Relaxed point defects in ZnGeN2 (Pna21)

Each is one defect in a periodic cell, named by the atoms that it adds and removes. Nearby atoms may have rearranged, and its site needn't be the most stable one. Unless it was free, the lattice is the bulk crystal's, which may come from another functional.

One interstitial Ge atom (Ge17N32Zn16, charge +2), loosely relaxed in r2SCAN:
65
Lattice="-5.4467 -6.425 5.1875 5.4467 -6.425 5.1875 -5.4467 6.425 5.1875" pbc="T T T"
Zn -0.491 -0.771 2.637
N -0.442 -3.847 4.539
N -3.123 0.74 4.504
N -3.326 -2.231 4.585
N -0.552 -0.883 4.647
Zn -2.499 -3.902 5.015
Zn -5.039 -5.617 5.195
Zn 3.14 -4.006 5.214
Ge -5.074 -2.416 5.184
Ge -2.318 -0.777 5.192
Zn -5.013 0.791 5.235
Zn -2.272 2.434 5.169
Ge 0.399 -2.354 5.262
Ge -5.038 4.069 5.32
Ge -0.717 -5.31 5.994
N -5.045 -2.566 7.034
N -2.379 -7.173 7.079
N 3.049 -7.102 7.071
N 0.354 -2.431 7.138
N -2.351 -0.725 7.053
N -4.925 -5.545 7.21
N -2.095 -4.162 7.207
N 3.238 -4.082 7.233
N -2.189 2.374 7.191
N -5.097 3.959 7.168
N -4.928 0.886 7.351
N 0.471 -5.4 7.497
Zn -6.023 -0.952 7.586
Ge -3.051 0.844 7.714
Zn -3.2 -8.848 7.839
Zn 2.229 -8.79 7.751
Ge -3.176 -5.646 7.81
Ge 2.303 -5.579 7.824
Ge -5.875 -4.05 7.793
Zn -3.189 -2.396 7.773
Zn -0.462 -0.742 7.832
Ge -5.909 2.441 7.823
Zn -0.489 -7.283 7.88
Ge -0.411 -3.827 8.06
Zn -4.872 0.278 9.462
N -0.405 -10.351 9.647
N -6.104 -1.207 9.597
N -3.024 0.715 9.605
N -3.108 -5.693 9.661
N -5.821 -4.033 9.655
N -8.587 0.696 9.658
N -8.758 -2.335 9.847
N -3.268 -2.321 9.802
N -3.29 -8.751 9.851
N -0.569 -7.31 9.875
N -0.417 -3.886 9.871
N -0.541 -0.893 9.855
Ge -2.361 -7.226 10.379
Zn -5.006 -5.662 10.401
Zn -2.337 -4.013 10.449
Ge -5.047 -2.519 10.361
Ge -7.785 -0.85 10.37
Ge -2.305 -0.813 10.403
N -2.438 -7.132 12.23
N -5.102 -2.469 12.228
N -4.946 -5.505 12.412
N -2.234 -4.09 12.471
Zn -3.191 -8.829 13.011
Ge -3.187 -5.618 12.982
Ge -5.872 -3.992 12.973

One interstitial Ge atom (Ge17N32Zn16, charge +3, atomic moments summing to 0.8 μB), loosely relaxed in r2SCAN:
65
Lattice="-5.4467 -6.425 5.1875 5.4467 -6.425 5.1875 -5.4467 6.425 5.1875" pbc="T T T"
Zn -0.495 -0.78 2.633
N -3.131 0.737 4.475
N -0.433 -3.934 4.566
N -3.342 -2.22 4.582
N -0.551 -0.913 4.641
Zn -2.566 -3.892 5
Zn -5.046 -5.618 5.2
Zn 3.16 -4 5.208
Ge -5.088 -2.402 5.193
Ge -2.32 -0.779 5.177
Zn -5.008 0.776 5.236
Zn -2.271 2.415 5.167
Ge 0.399 -2.381 5.267
Ge -5.04 4.052 5.319
Ge -0.806 -5.291 6.02
N -5.063 -2.548 7.049
N -2.34 -0.726 7.037
N -2.359 -7.143 7.064
N 3.055 -7.115 7.056
N 0.355 -2.448 7.138
N -4.937 -5.543 7.215
N -2.08 -4.204 7.175
N 3.23 -4.092 7.225
N -2.178 2.379 7.184
N -5.09 3.944 7.174
N -4.911 0.882 7.35
N 0.44 -5.434 7.437
Zn -6.001 -0.916 7.627
Ge -3.026 0.843 7.704
Zn -3.187 -8.853 7.84
Zn 2.234 -8.791 7.751
Ge -3.199 -5.652 7.827
Ge 2.299 -5.596 7.793
Ge -5.886 -4.044 7.794
Zn -3.213 -2.359 7.769
Zn -0.454 -0.753 7.826
Ge -5.91 2.422 7.807
Zn -0.485 -7.31 7.893
Ge -0.403 -3.836 8.063
Zn -4.835 0.41 9.482
N -0.389 -10.349 9.65
N -2.974 0.722 9.592
N -3.123 -5.693 9.672
N -5.827 -3.979 9.653
N -6.069 -1.064 9.709
N -8.572 0.696 9.665
N -8.759 -2.359 9.835
N -3.262 -2.317 9.789
N -3.294 -8.754 9.85
N -0.582 -7.304 9.876
N -0.417 -3.905 9.868
N -0.521 -0.904 9.851
Ge -2.368 -7.228 10.392
Zn -5.027 -5.65 10.397
Zn -2.346 -4.013 10.449
Ge -5.032 -2.485 10.378
Ge -7.832 -0.875 10.368
Ge -2.287 -0.817 10.39
N -2.42 -7.141 12.249
N -5.091 -2.473 12.237
N -4.943 -5.514 12.413
N -2.234 -4.095 12.473
Zn -3.188 -8.842 12.994
Ge -3.185 -5.627 12.978
Ge -5.863 -3.997 12.975

One interstitial Ge atom (Ge17N32Zn16, charge +1, atomic moments summing to 0.7 μB), loosely relaxed in r2SCAN:
65
Lattice="-5.4467 -6.425 5.1875 5.4467 -6.425 5.1875 -5.4467 6.425 5.1875" pbc="T T T"
Zn -0.478 -0.771 2.638
N -0.485 -3.76 4.545
N -3.136 0.738 4.513
N -3.301 -2.276 4.608
N -0.551 -0.856 4.647
Zn -2.278 2.453 5.148
Zn -5.032 -5.616 5.196
Zn 3.129 -4.002 5.217
Zn -2.448 -3.948 5.238
Ge -5.06 -2.411 5.181
Ge -2.323 -0.79 5.184
Zn -5.03 0.806 5.236
Ge 0.392 -2.323 5.274
Ge -5.038 4.037 5.302
Ge -0.36 -5.381 5.715
N -5.077 -2.549 7.03
N -2.356 -0.713 7.04
N -2.391 -7.151 7.098
N 3.048 -7.094 7.095
N 0.33 -2.442 7.142
N -4.937 -5.542 7.209
N 3.227 -4.073 7.243
N -2.189 2.413 7.174
N -5.114 3.944 7.155
N -2.25 -4.04 7.309
N -4.921 0.883 7.364
N 0.461 -5.392 7.462
Zn -6.082 -0.949 7.553
Ge -3.026 0.873 7.687
Zn -3.22 -8.819 7.831
Zn 2.246 -8.808 7.78
Ge -3.174 -5.605 7.805
Ge 2.286 -5.566 7.835
Ge -5.881 -4.045 7.797
Zn -3.233 -2.352 7.812
Zn -0.473 -0.748 7.844
Zn -0.503 -7.227 7.851
Ge -5.906 2.435 7.864
Ge -0.507 -3.866 7.985
Zn -4.692 -0.051 9.35
N -6.187 -1.354 9.529
N -2.898 0.708 9.551
N -0.411 -10.342 9.661
N -3.112 -5.69 9.665
N -5.815 -4.076 9.662
N -8.588 0.721 9.666
N -0.431 -3.895 9.819
N -3.3 -2.282 9.845
N -3.296 -8.747 9.852
N -0.566 -7.304 9.868
N -8.758 -2.311 9.867
N -0.521 -0.908 9.865
Ge -2.364 -7.22 10.37
Zn -4.994 -5.671 10.422
Zn -2.333 -4.005 10.443
Ge -5.081 -2.554 10.394
Ge -7.765 -0.803 10.394
Ge -2.269 -0.805 10.431
N -2.485 -7.119 12.222
N -5.103 -2.46 12.256
N -4.961 -5.495 12.431
N -2.224 -4.093 12.459
Zn -3.216 -8.82 13.038
Ge -3.194 -5.594 13.001
Ge -5.884 -3.98 12.992

N in place of one Zn atom (Ge16N33Zn15, charge +1), loosely relaxed in r2SCAN:
64
Lattice="-5.4467 -6.425 5.1875 5.4467 -6.425 5.1875 -5.4467 6.425 5.1875" pbc="T T T"
Zn -0.43 -0.784 2.556
N -0.384 -3.941 4.479
N -3.086 0.716 4.454
N -3.245 -2.303 4.613
N -0.517 -0.908 4.611
N -4.47 -5.63 5.01
Zn 0.477 -5.622 5.205
Zn 3.244 -4.06 5.195
Ge -5.016 -2.404 5.196
Ge 0.435 -2.407 5.202
Ge -2.286 -0.788 5.183
Zn -4.975 0.797 5.203
Zn -2.262 2.384 5.185
Ge -5.046 4.006 5.206
Zn -2.196 -3.831 5.277
N -2.354 -0.712 7.046
N -2.344 -7.155 7.129
N 3.112 -7.136 7.052
N -5.069 -2.487 7.059
N 0.371 -2.504 7.064
N -5.078 3.915 7.072
N 0.538 -5.535 7.221
N -2.184 -4.114 7.233
N 3.264 -4.102 7.217
N -4.922 0.884 7.235
N -2.21 2.324 7.206
N -4.888 -5.542 7.321
Zn -3.194 -8.871 7.831
Zn 2.265 -8.8 7.774
Zn -0.408 -7.218 7.823
Ge -3.133 -5.61 7.829
Ge 2.32 -5.618 7.773
Ge -5.85 -4.017 7.76
Ge -0.399 -4.026 7.803
Zn -3.175 -2.391 7.793
Zn -5.901 -0.799 7.782
Zn -0.468 -0.809 7.794
Ge -3.137 0.802 7.788
Ge -5.853 2.397 7.798
N -0.383 -10.28 9.609
N -5.824 -3.908 9.64
N -3.071 -5.708 9.696
N -0.354 -3.959 9.668
N -0.551 -0.994 9.75
N -3.092 0.715 9.652
N -3.236 -8.766 9.838
N -0.512 -7.306 9.84
N -8.709 -2.326 9.814
N -3.254 -2.297 9.811
N -6.009 -0.867 9.817
N -8.798 0.711 9.769
Zn -5.02 -5.626 10.314
Zn -2.257 -3.979 10.345
Ge -2.288 -7.25 10.375
Ge -5.019 -2.406 10.371
Ge -2.267 -0.788 10.372
Ge -7.704 -0.975 10.511
N -5.076 -2.482 12.231
N -2.365 -7.14 12.272
N -4.972 -5.524 12.367
N -2.202 -4.089 12.44
Ge -3.2 -5.584 12.742
Zn -3.185 -8.858 12.962
Ge -5.886 -3.991 12.962

N in place of one Zn atom (Ge16N33Zn15, charge +3), loosely relaxed in r2SCAN:
64
Lattice="-5.4467 -6.425 5.1875 5.4467 -6.425 5.1875 -5.4467 6.425 5.1875" pbc="T T T"
Zn -0.62 -1.068 2.632
N -0.358 -3.962 4.463
N -3.08 0.735 4.481
N -3.427 -5.56 4.63
N -3.225 -2.28 4.614
N -0.503 -0.918 4.594
Zn 0.453 -5.655 5.211
Zn 3.082 -4.075 5.215
Zn -2.168 -3.858 5.218
Ge 0.439 -2.435 5.207
Ge -2.272 -0.766 5.209
Zn -4.985 0.781 5.186
Zn -2.262 2.413 5.198
Ge -5.087 4.001 5.185
N -4.573 -5.062 5.28
Ge -4.943 -2.316 5.268
N -4.717 -5.227 6.619
N -2.37 -7.177 7.095
N 3.084 -7.129 7.058
N 0.374 -2.517 7.06
N -5.058 -2.415 7.1
N -2.343 -0.721 7.06
N -5.067 3.874 7.06
N 0.525 -5.561 7.234
N -2.167 -4.067 7.204
N 3.227 -4.103 7.194
N -4.915 0.863 7.209
N -2.172 2.311 7.29
Ge -3.028 -5.604 7.731
Ge -5.927 -3.905 7.708
Zn -3.197 -8.871 7.814
Zn 2.238 -8.825 7.764
Zn -0.44 -7.255 7.779
Ge 2.297 -5.626 7.804
Ge -0.387 -4.033 7.809
Zn -3.145 -2.386 7.838
Zn -0.468 -0.854 7.835
Zn -5.94 -0.751 7.818
Ge -3.145 0.777 7.799
Ge -5.864 2.354 7.781
N -3.124 -5.714 9.585
N -5.811 -3.956 9.565
N -0.39 -3.989 9.672
N -3.097 0.697 9.658
N 0.009 -10.599 9.818
N -3.221 -8.778 9.836
N -0.556 -7.387 9.803
N -8.736 -2.329 9.814
N -3.301 -2.308 9.844
N -0.556 -0.961 9.797
N -6.079 -0.872 9.836
Zn -5.012 -5.644 10.306
Ge -2.331 -7.234 10.383
Zn -2.3 -4.002 10.361
Ge -5.07 -2.412 10.369
Ge -2.275 -0.815 10.371
Ge -7.836 -0.867 10.454
N -2.388 -7.108 12.282
N -4.957 -5.601 12.341
N -5.104 -2.549 12.264
N -2.22 -4.108 12.443
Ge -3.226 -5.581 12.912
Ge -5.834 -4.112 12.939
Zn -3.205 -8.823 12.979

N in place of one Zn atom (Ge16N33Zn15, charge -1), loosely relaxed in r2SCAN:
64
Lattice="-5.4467 -6.425 5.1875 5.4467 -6.425 5.1875 -5.4467 6.425 5.1875" pbc="T T T"
Zn -0.722 -1.102 2.609
N -3.078 0.732 4.444
N -0.352 -3.914 4.452
N -3.251 -2.295 4.605
N -0.531 -0.885 4.577
Zn 3.224 -4.036 5.147
Zn 0.438 -5.629 5.172
Zn -2.291 -3.991 5.158
Ge -5.039 -2.406 5.153
Ge 0.445 -2.395 5.158
Ge -2.308 -0.789 5.179
Zn -4.984 0.813 5.176
Zn -2.282 2.438 5.185
Ge -5.037 4.077 5.183
N -5.128 -6.359 6.603
N 2.944 -7.182 7.021
N -2.303 -7.11 7.044
N -5.069 -2.445 7.036
N 0.415 -2.445 7.021
N -2.347 -0.691 7.033
N -5.077 3.852 7.049
N 0.532 -5.497 7.197
N -4.737 -5.318 7.165
N 3.241 -4.106 7.187
N -2.1 -4.008 7.192
N -4.92 0.865 7.204
N -2.204 2.327 7.201
Zn 2.202 -8.894 7.768
Zn -3.177 -8.801 7.754
Zn -0.412 -7.223 7.767
Ge 2.293 -5.617 7.766
Ge -2.933 -5.543 7.764
Ge -0.346 -3.952 7.782
Ge -5.914 -3.905 7.772
Zn -3.167 -2.373 7.774
Zn -5.921 -0.782 7.788
Zn -0.432 -0.751 7.778
Ge -3.145 0.819 7.772
Ge -5.879 2.353 7.777
N -0.397 -10.296 9.639
N -3.07 -5.681 9.615
N -5.829 -3.925 9.627
N -0.32 -3.925 9.646
N -3.112 0.718 9.635
N -8.411 0.766 9.606
N -0.617 -1.003 9.697
N -3.236 -8.721 9.776
N -0.511 -7.275 9.793
N -8.7 -2.295 9.806
N -3.275 -2.326 9.789
N -5.98 -0.905 9.807
Zn -4.98 -5.61 10.34
Ge -2.3 -0.805 10.336
Ge -2.286 -7.217 10.352
Zn -2.233 -3.977 10.35
Ge -5.034 -2.404 10.372
Ge -7.781 -0.755 10.351
N -2.354 -7.123 12.213
N -5.109 -2.512 12.228
N -4.915 -5.512 12.358
N -2.201 -4.106 12.369
Zn -3.167 -8.797 12.96
Ge -3.155 -5.614 12.989
Ge -5.874 -4.029 13.009

N in place of one Zn atom (Ge16N33Zn15, charge -3), loosely relaxed in r2SCAN:
64
Lattice="-5.4467 -6.425 5.1875 5.4467 -6.425 5.1875 -5.4467 6.425 5.1875" pbc="T T T"
Zn -0.503 -0.842 2.593
N -0.313 -3.923 4.47
N -3.093 0.731 4.468
N -3.257 -2.215 4.605
N -0.549 -0.922 4.659
Zn 0.42 -5.64 5.22
Zn 3.201 -4.038 5.189
Ge -5.015 -2.49 5.174
Ge 0.444 -2.388 5.225
Ge -2.306 -0.765 5.22
Zn -4.991 0.765 5.206
Zn -2.266 2.362 5.229
Ge -5.046 4.026 5.198
Zn -2.111 -3.718 5.285
N -3.391 -5.065 5.361
N -2.358 -7.201 6.99
N 3.042 -7.15 7.068
N -5.088 -2.526 7.054
N 0.376 -2.488 7.091
N -2.373 -0.689 7.085
N -5.1 3.909 7.074
Ge -3.244 -5.533 7.227
N 0.494 -5.524 7.245
N 3.213 -4.108 7.215
N -4.938 0.879 7.245
N -2.232 2.314 7.234
N -2.165 -3.95 7.337
N -5.039 -5.596 7.586
Zn -3.197 -8.823 7.804
Zn 2.24 -8.847 7.789
Zn -0.512 -7.228 7.817
Ge 2.282 -5.619 7.791
Ge -5.896 -4.042 7.793
Zn -3.214 -2.364 7.84
Zn -5.929 -0.827 7.753
Zn -0.431 -0.748 7.829
Ge -3.163 0.814 7.822
Ge -5.893 2.393 7.795
Ge -0.428 -3.997 7.86
N -3.017 -5.718 9.532
N -0.48 -10.27 9.592
N -8.775 0.32 9.554
N -0.34 -3.971 9.72
N -5.87 -3.874 9.676
N -3.124 0.694 9.684
N -3.25 -8.743 9.822
N -0.492 -7.332 9.842
N -8.714 -2.472 9.799
N -0.59 -0.998 9.78
N -5.956 -0.903 9.79
N -3.27 -2.333 9.859
Zn -4.906 -5.615 10.16
Ge -2.297 -7.19 10.325
Zn -2.291 -4.073 10.324
Ge -7.748 -0.974 10.324
Ge -5.031 -2.411 10.404
Ge -2.283 -0.822 10.39
N -2.369 -7.161 12.219
N -4.949 -5.509 12.293
N -5.102 -2.485 12.26
N -2.229 -4.124 12.448
Zn -3.184 -8.846 12.961
Ge -3.209 -5.666 12.958
Ge -5.883 -4.028 12.984

N in place of one Zn atom (Ge16N33Zn15, charge -2, atomic moments summing to 0.7 μB), loosely relaxed in r2SCAN:
64
Lattice="-5.4467 -6.425 5.1875 5.4467 -6.425 5.1875 -5.4467 6.425 5.1875" pbc="T T T"
Zn -0.495 -0.827 2.584
N -0.381 -3.929 4.484
N -3.101 0.738 4.461
N -3.281 -2.197 4.594
N -0.548 -0.917 4.65
Zn 0.417 -5.64 5.21
Zn 3.218 -4.046 5.19
Ge -5.043 -2.445 5.171
Ge 0.427 -2.4 5.219
Ge -2.309 -0.752 5.209
Zn -4.993 0.778 5.211
Zn -2.26 2.361 5.221
Ge -5.058 4.017 5.203
Zn -2.183 -3.666 5.312
N -3.408 -5.125 5.371
N -2.352 -7.212 7.029
N -5.088 -2.514 7.049
N 3.052 -7.147 7.06
N 0.369 -2.492 7.084
N -2.374 -0.695 7.075
N -5.103 3.906 7.079
N 0.501 -5.53 7.235
N 3.217 -4.101 7.215
N -4.942 0.882 7.249
N -2.224 2.31 7.231
N -2.16 -3.993 7.311
Ge -3.219 -5.578 7.422
N -5.04 -5.582 7.476
Zn -3.204 -8.85 7.813
Zn 2.241 -8.836 7.776
Zn -0.483 -7.231 7.81
Ge 2.289 -5.617 7.781
Ge -5.891 -4.038 7.781
Ge -0.414 -4.006 7.849
Zn -3.211 -2.374 7.824
Zn -5.93 -0.825 7.755
Zn -0.447 -0.766 7.822
Ge -3.162 0.81 7.818
Ge -5.901 2.393 7.799
N -3.052 -5.719 9.513
N -0.443 -10.28 9.61
N -8.606 0.393 9.581
N -0.352 -3.971 9.708
N -5.856 -3.892 9.667
N -3.125 0.698 9.679
N -3.261 -8.757 9.825
N -0.517 -7.308 9.833
N -8.723 -2.461 9.799
N -3.259 -2.326 9.842
N -0.565 -0.982 9.779
N -5.967 -0.921 9.792
Zn -4.939 -5.619 10.211
Ge -2.316 -7.2 10.317
Zn -2.291 -4.061 10.314
Ge -5.019 -2.422 10.393
Ge -7.728 -1.02 10.38
Ge -2.269 -0.813 10.381
N -2.378 -7.146 12.212
N -4.949 -5.519 12.327
N -5.099 -2.492 12.25
N -2.231 -4.116 12.423
Ge -3.2 -5.642 12.926
Zn -3.187 -8.845 12.954
Ge -5.882 -4.022 12.994

N in place of one Ge atom (Ge15N33Zn16, charge -1), loosely relaxed in r2SCAN:
64
Lattice="-5.4467 -6.425 5.1875 5.4467 -6.425 5.1875 -5.4467 6.425 5.1875" pbc="T T T"
Zn -0.479 -0.79 2.621
N -0.298 -3.972 4.459
N -2.847 -2.367 4.495
N -3.084 0.711 4.469
N -0.423 -0.781 4.659
Ge -2.257 -0.841 5.145
Zn 0.471 -5.645 5.201
Zn -4.987 -5.507 5.197
Zn -2.253 -4.013 5.2
Zn 3.098 -3.998 5.209
N -5.338 -2.407 5.239
Ge 0.365 -2.392 5.183
Zn -4.978 0.674 5.187
Zn -2.238 2.399 5.191
Ge -5.024 4.017 5.203
N -5.245 -2.485 6.748
N 3.092 -7.123 7.009
N -2.352 -0.699 7.035
N -2.343 -7.146 7.083
N 0.329 -2.501 7.063
N -5.101 3.934 7.069
N -4.931 -5.519 7.216
N -2.222 -4.114 7.238
N 3.177 -4.117 7.229
N -4.915 0.888 7.202
N 0.482 -5.567 7.252
N -2.166 2.35 7.251
Zn -3.285 -2.398 7.564
Ge -5.919 -3.997 7.696
Zn -5.929 -0.814 7.709
Zn -3.204 -8.834 7.794
Zn 2.307 -8.83 7.812
Ge -3.154 -5.625 7.8
Ge 2.275 -5.648 7.793
Ge -0.447 -4.024 7.799
Zn -0.469 -0.777 7.772
Ge -3.131 0.814 7.766
Ge -5.874 2.396 7.79
Zn -0.439 -7.277 7.892
N -5.793 -3.887 9.585
N -3.074 0.718 9.634
N -3.036 -5.726 9.666
N -0.341 -3.96 9.669
N -3.257 -2.31 9.714
N -8.541 0.715 9.679
N -0.443 -10.092 9.832
N -3.312 -8.759 9.817
N -8.687 -2.328 9.843
N -5.975 -0.888 9.769
N -0.498 -0.867 9.812
N -0.538 -7.608 9.955
Zn -2.261 -3.995 10.35
Ge -2.292 -0.808 10.337
Ge -2.352 -7.294 10.423
Zn -4.952 -5.544 10.415
Ge -5.012 -2.385 10.355
Ge -7.742 -0.805 10.393
N -5.048 -2.457 12.23
N -2.427 -7.147 12.285
N -2.186 -4.135 12.365
N -4.948 -5.449 12.495
Zn -3.224 -8.847 12.997
Ge -3.156 -5.594 13.002
Ge -5.848 -3.895 13.08

N in place of one Ge atom (Ge15N33Zn16, charge -3), loosely relaxed in r2SCAN:
64
Lattice="-5.4467 -6.425 5.1875 5.4467 -6.425 5.1875 -5.4467 6.425 5.1875" pbc="T T T"
Zn -0.444 -0.764 2.602
N -0.31 -3.967 4.449
N -2.969 -2.362 4.469
N -3.111 0.69 4.464
N -0.451 -0.837 4.63
Zn -5.025 -5.374 5.148
Ge -2.29 -0.872 5.122
Zn -5.01 0.572 5.143
Zn 0.471 -5.64 5.2
Zn -2.286 -3.982 5.164
Zn 3.132 -3.997 5.187
Ge 0.375 -2.404 5.18
Zn -2.314 2.38 5.226
Ge -5.024 4.027 5.185
N 3.128 -7.093 7.044
N -2.318 -0.699 7.015
N -2.399 -7.139 7.078
N 0.348 -2.499 7.063
N -5.103 3.939 7.053
N -4.93 -5.47 7.181
N 0.533 -5.544 7.229
N -2.166 -4.128 7.201
N 3.236 -4.087 7.218
N -4.911 0.896 7.171
N -2.209 2.334 7.232
Zn -0.426 -7.314 7.741
Zn -3.107 -2.408 7.708
Zn -5.94 -0.764 7.731
Zn -3.196 -8.846 7.794
Zn 2.224 -8.815 7.756
Ge -3.164 -5.597 7.783
Ge 2.313 -5.615 7.795
Ge -0.409 -4.036 7.796
Zn -0.454 -0.774 7.783
Ge -3.131 0.796 7.759
Ge -5.867 2.397 7.777
Ge -5.886 -3.985 7.856
N -5.006 -2.414 7.954
N -0.518 -10.078 9.639
N -3.083 -5.692 9.645
N -3.086 0.688 9.631
N -5.914 -4.07 9.748
N -0.316 -3.972 9.663
N -8.573 0.73 9.663
N -3.315 -8.76 9.813
N -0.584 -7.589 9.755
N -8.695 -2.315 9.817
N -3.11 -2.336 9.839
N -6.027 -0.801 9.841
N -0.473 -0.835 9.822
Ge -5.016 -2.417 10.032
Ge -2.326 -7.274 10.345
N -0.164 -8.874 10.397
Zn -4.968 -5.624 10.445
Zn -2.235 -4.026 10.379
Ge -7.769 -0.781 10.398
Ge -2.262 -0.804 10.378
N -5.046 -2.467 12.033
N -2.39 -7.143 12.228
N -2.179 -4.141 12.383
N -4.926 -5.503 12.458
Ge -5.829 -3.884 12.94
Zn -3.182 -8.83 12.966
Ge -3.149 -5.611 12.984

N in place of one Ge atom (Ge15N33Zn16, charge -5), loosely relaxed in r2SCAN:
64
Lattice="-5.4467 -6.425 5.1875 5.4467 -6.425 5.1875 -5.4467 6.425 5.1875" pbc="T T T"
Zn -0.47 -0.749 2.64
N -3.061 0.735 4.446
N -0.368 -3.969 4.477
N -3.032 -2.443 4.582
N -0.552 -0.908 4.658
Zn 0.436 -5.678 5.184
Zn -4.998 -5.512 5.243
Zn 3.258 -3.952 5.213
Ge 0.371 -2.422 5.217
N -4.227 -1.683 5.199
Ge -2.373 -0.83 5.24
Zn -4.956 0.619 5.21
Zn -2.322 2.411 5.209
Ge -5.048 4.022 5.223
Zn -2.294 -4.079 5.285
N -4.682 -2.221 6.368
N -2.433 -7.169 7.047
N 3.081 -7.17 7.078
N 0.332 -2.546 7.089
N -2.262 -0.694 7.117
N -5.117 3.921 7.094
N 0.534 -5.569 7.194
N -4.958 -5.513 7.247
N 3.22 -4.121 7.212
N -4.915 0.867 7.239
N -2.256 2.319 7.227
N -2.191 -4.167 7.298
Zn -5.798 -1.049 7.606
Ge -5.788 -3.742 7.747
Zn -3.197 -8.852 7.819
Zn 2.224 -8.879 7.816
Zn -0.46 -7.317 7.809
Ge -3.207 -5.647 7.85
Ge 2.316 -5.616 7.777
Ge -0.42 -4.1 7.845
Zn -3.286 -2.42 7.784
Zn -0.417 -0.816 7.841
Ge -3.142 0.783 7.821
Ge -5.87 2.362 7.795
N -0.888 -6.768 9.542
N -0.455 -10.478 9.615
N -3.339 -5.663 9.713
N -0.354 -3.915 9.694
N -8.529 0.681 9.667
N -3.126 0.682 9.684
N -3.31 -8.733 9.834
N -5.92 -3.98 9.787
N -8.736 -2.321 9.806
N -5.987 -0.932 9.798
N -3.238 -2.355 9.859
N -0.524 -0.889 9.863
Ge -2.381 -7.162 10.358
Zn -5.146 -5.631 10.436
Zn -2.266 -4.088 10.356
Ge -5.057 -2.476 10.37
Ge -7.758 -0.836 10.384
Ge -2.31 -0.822 10.401
N -2.365 -7.172 12.253
N -5.088 -2.535 12.251
N -4.902 -5.57 12.433
N -2.187 -4.152 12.397
Zn -3.171 -8.88 12.951
Ge -3.14 -5.653 12.99
Ge -5.895 -4.057 13.041

N in place of one Ge atom (Ge15N33Zn16, charge -7), loosely relaxed in r2SCAN:
64
Lattice="-5.4467 -6.425 5.1875 5.4467 -6.425 5.1875 -5.4467 6.425 5.1875" pbc="T T T"
Zn -0.513 -0.795 2.728
N -2.4 -2.564 4.213
N -3.025 0.708 4.411
N -0.204 -4.041 4.525
N -0.532 -0.859 4.748
Zn 0.512 -5.713 5.214
Zn 3.245 -3.952 5.198
Ge 0.347 -2.409 5.221
Ge -2.52 -1.006 5.168
Zn -5.004 0.61 5.22
Zn -2.334 2.358 5.211
Ge -5.046 4.017 5.239
Zn -5.002 -5.508 5.253
Zn -2.275 -4.097 5.267
N -4.373 -1.261 5.435
N -4.768 -2.013 6.465
N 3.085 -7.151 7.038
N -2.434 -7.211 7.056
N 0.339 -2.567 7.102
N -2.262 -0.746 7.122
N -5.137 3.917 7.107
N -4.948 -5.615 7.246
N 0.559 -5.581 7.204
N 3.245 -4.102 7.187
N -2.27 2.293 7.232
N -2.196 -4.198 7.281
N -4.958 0.917 7.274
Ge -5.705 -3.75 7.705
Zn -5.865 -0.96 7.741
Zn -3.224 -8.88 7.83
Zn 2.178 -8.891 7.761
Zn -0.421 -7.343 7.802
Ge 2.355 -5.603 7.774
Ge -0.42 -4.124 7.841
Zn -3.324 -2.444 7.778
Zn -0.438 -0.838 7.818
Ge -3.172 0.731 7.781
Ge -3.2 -5.687 7.877
Ge -5.92 2.397 7.871
N -1.027 -6.605 9.396
N -0.44 -10.437 9.631
N -3.4 -5.624 9.739
N -0.35 -3.905 9.687
N -8.534 0.661 9.663
N -3.085 0.667 9.655
N -3.309 -8.721 9.841
N -5.946 -3.961 9.768
N -8.733 -2.342 9.815
N -6 -0.909 9.848
N -3.224 -2.36 9.871
N -0.497 -0.893 9.85
Ge -2.415 -7.132 10.341
Zn -2.253 -4.102 10.34
Ge -5.059 -2.476 10.328
Ge -7.776 -0.849 10.406
Ge -2.282 -0.824 10.383
Zn -5.197 -5.601 10.469
N -2.398 -7.178 12.245
N -5.109 -2.555 12.218
N -2.183 -4.215 12.338
N -4.923 -5.566 12.464
Zn -3.165 -8.895 12.95
Ge -3.153 -5.652 12.985
Ge -5.915 -4.064 13.05

N in place of one Ge atom (Ge15N33Zn16, charge -2, atomic moments summing to 0.8 μB), loosely relaxed in r2SCAN:
64
Lattice="-5.4467 -6.425 5.1875 5.4467 -6.425 5.1875 -5.4467 6.425 5.1875" pbc="T T T"
Zn -0.443 -0.771 2.605
N -0.328 -3.956 4.453
N -3.115 -2.344 4.535
N -3.112 0.691 4.465
N -0.466 -0.858 4.634
Ge -2.304 -0.874 5.134
Zn -5.004 0.609 5.149
Zn 0.473 -5.628 5.198
Zn -5.01 -5.419 5.163
Zn -2.297 -3.961 5.161
Zn 3.157 -4.016 5.189
Ge 0.385 -2.411 5.19
Zn -2.321 2.384 5.219
Ge -5.022 4.027 5.187
N -2.317 -0.697 7.022
N -2.397 -7.141 7.072
N 3.123 -7.105 7.056
N 0.357 -2.497 7.068
N -5.1 3.939 7.054
N -4.924 -5.481 7.195
N 0.535 -5.541 7.23
N -2.166 -4.126 7.204
N 3.254 -4.091 7.215
N -4.915 0.896 7.177
N -2.225 2.339 7.233
Zn -0.433 -7.298 7.685
Zn -3.112 -2.409 7.712
Zn -3.206 -8.837 7.79
Zn 2.22 -8.81 7.781
Ge -3.152 -5.601 7.78
Ge 2.314 -5.616 7.794
Ge -0.409 -4.032 7.797
Zn -5.937 -0.756 7.75
Zn -0.455 -0.777 7.791
Ge -3.134 0.792 7.762
Ge -5.867 2.401 7.778
Ge -5.878 -4.008 7.886
N -5.022 -2.424 7.921
N -0.441 -10.07 9.593
N -3.058 -5.715 9.65
N -3.069 0.704 9.638
N -0.585 -7.6 9.708
N -0.321 -3.971 9.666
N -8.566 0.736 9.665
N -3.295 -8.773 9.817
N -5.901 -4.08 9.771
N -8.693 -2.312 9.814
N -3.119 -2.331 9.831
N -6.017 -0.8 9.843
N -0.475 -0.835 9.829
Ge -5.015 -2.418 10.029
N -0.145 -8.865 10.3
Ge -2.334 -7.279 10.355
Zn -2.238 -4.018 10.386
Ge -7.764 -0.78 10.392
Ge -2.263 -0.808 10.387
Zn -4.966 -5.646 10.453
N -5.041 -2.468 12.034
N -2.385 -7.136 12.224
N -2.185 -4.123 12.394
N -4.929 -5.489 12.48
Ge -5.854 -3.882 12.879
Zn -3.176 -8.834 12.971
Ge -3.144 -5.6 12.989
